Relaxed structures: Cmcm SrSn(010) on Pm-3m NiAl(110)

3 cells of SrSn(010) on 6 of NiAl(110), with [100] along [1-11]; the film is strained by +3.7% and −2.4% in the plane and −0.2% along its normal. The learned potential PET-MAD placed the film on the substrate, for up to three pairs of terminations. DFT then relaxed up to 6 Å on each side of the interface, with the rest of the substrate held and the rest of the film rigid, and the same atoms of each slab alone.

The interface (36 Al, 36 Ni, 12 Sn and 12 Sr atoms), relaxed in r2SCAN+rVV10:
96
Lattice="2.8572 4.0408 0 -11.429 8.0815 0 0 0 35.84" pbc="T T F"
Al -4.286 4.044 7.026
Al -1.429 4.044 7.026
Al 1.428 4.044 7.026
Al -10.001 8.085 7.026
Al -7.144 8.085 7.026
Al -4.286 8.085 7.026
Ni -2.857 2.023 7.164
Ni 0 2.023 7.164
Ni -8.572 6.063 7.164
Ni -5.714 6.063 7.164
Ni -2.857 6.063 7.164
Ni -8.572 10.104 7.164
Al -1.429 2.02 9.086
Al 1.428 2.02 9.086
Ni -2.858 4.04 9.141
Ni -0.001 4.04 9.141
Ni 2.856 4.04 9.141
Al -7.144 6.061 9.086
Al -4.287 6.061 9.086
Al -1.429 6.061 9.086
Ni -8.573 8.081 9.141
Ni -5.715 8.081 9.141
Ni -2.858 8.081 9.141
Al -7.144 10.102 9.086
Ni -2.857 2.02 11.109
Ni 0 2.02 11.109
Al -4.286 4.041 11.118
Al -1.429 4.041 11.118
Al 1.428 4.041 11.118
Ni -8.572 6.061 11.109
Ni -5.714 6.061 11.109
Ni -2.857 6.061 11.109
Al -10.001 8.082 11.118
Al -7.144 8.082 11.118
Al -4.286 8.082 11.118
Ni -8.572 10.102 11.109
Ni -0.001 0.004 13.123
Al -1.43 2.027 13.131
Al 1.427 2.024 13.098
Ni -0.007 4.036 13.138
Al -7.137 6.059 13.126
Al -4.289 6.062 13.149
Al -1.438 6.065 13.13
Ni -8.566 8.092 13.136
Ni -2.86 8.082 13.147
Al -7.142 10.101 13.128
Ni -2.859 4.046 13.156
Ni -5.718 8.078 13.151
Ni 0.049 2.045 15.111
Al 1.444 4.056 15.13
Ni -8.552 6.072 15.108
Ni -0.021 6.059 15.111
Al -10.012 8.082 15.13
Ni -8.62 10.094 15.101
Al -4.23 4.056 15.188
Al -1.453 4.063 15.193
Ni -5.74 6.038 15.168
Ni -2.847 6.089 15.167
Al -7.128 8.068 15.19
Al -4.353 8.07 15.182
Al -1.376 2.071 17.025
Ni -2.872 8.084 16.991
Al -7.193 10.067 17.004
Ni 0.003 0.009 17.074
Ni 0.063 4.082 17.072
Ni -8.639 8.063 17.084
Al -4.299 6.06 17.202
Al -1.411 6.08 17.247
Al -7.184 6.054 17.264
Ni -5.752 8.077 17.348
Al 1.429 2.033 17.415
Ni -2.835 4.052 17.37
Sr -2.945 8.07 19.767
Sr 0.902 5.234 19.865
Sr -9.706 6.88 19.863
Sn -6.307 7.452 20.093
Sn -2.467 4.658 20.15
Sn 1.314 2.011 20.609
Sn -4.396 6.059 22.172
Sn -0.656 3.388 22.325
Sn -8.13 8.723 22.314
Sr -1.104 6.743 22.889
Sr -4.832 9.413 22.873
Sr 2.748 4.033 23.019
Sr -0.586 3.362 25.688
Sr -4.396 6.056 25.688
Sr -8.206 8.75 25.688
Sn 2.746 4.035 26.392
Sn -1.063 6.729 26.392
Sn -4.873 9.423 26.392
Sn 0.843 5.382 28.319
Sn -2.967 8.076 28.319
Sn -6.776 10.77 28.319
Sr 1.319 2.014 28.847
Sr -2.49 4.708 28.847
Sr -6.3 7.402 28.847

The strained slab of Cmcm SrSn(010) alone (12 Sn and 12 Sr atoms), relaxed in r2SCAN+rVV10:
24
Lattice="2.8572 4.0408 0 -11.429 8.0815 0 0 0 22.4" pbc="T T F"
Sr 0.829 5.395 6.672
Sr -2.981 8.088 6.672
Sr -6.791 10.782 6.672
Sn 1.305 2.027 7.229
Sn -2.505 4.721 7.229
Sn -6.314 7.415 7.229
Sn -0.6 3.373 9.128
Sn -4.41 6.067 9.128
Sn -8.219 8.761 9.128
Sr 2.734 4.047 9.811
Sr -1.076 6.741 9.811
Sr -4.886 9.435 9.811
Sr -0.598 3.372 12.563
Sr -4.407 6.066 12.563
Sr -8.217 8.76 12.563
Sn 2.735 4.045 13.267
Sn -1.075 6.739 13.267
Sn -4.884 9.433 13.267
Sn 0.831 5.392 15.194
Sn -2.978 8.085 15.194
Sn -6.788 10.779 15.194
Sr 1.308 2.024 15.722
Sr -2.502 4.718 15.722
Sr -6.311 7.412 15.722
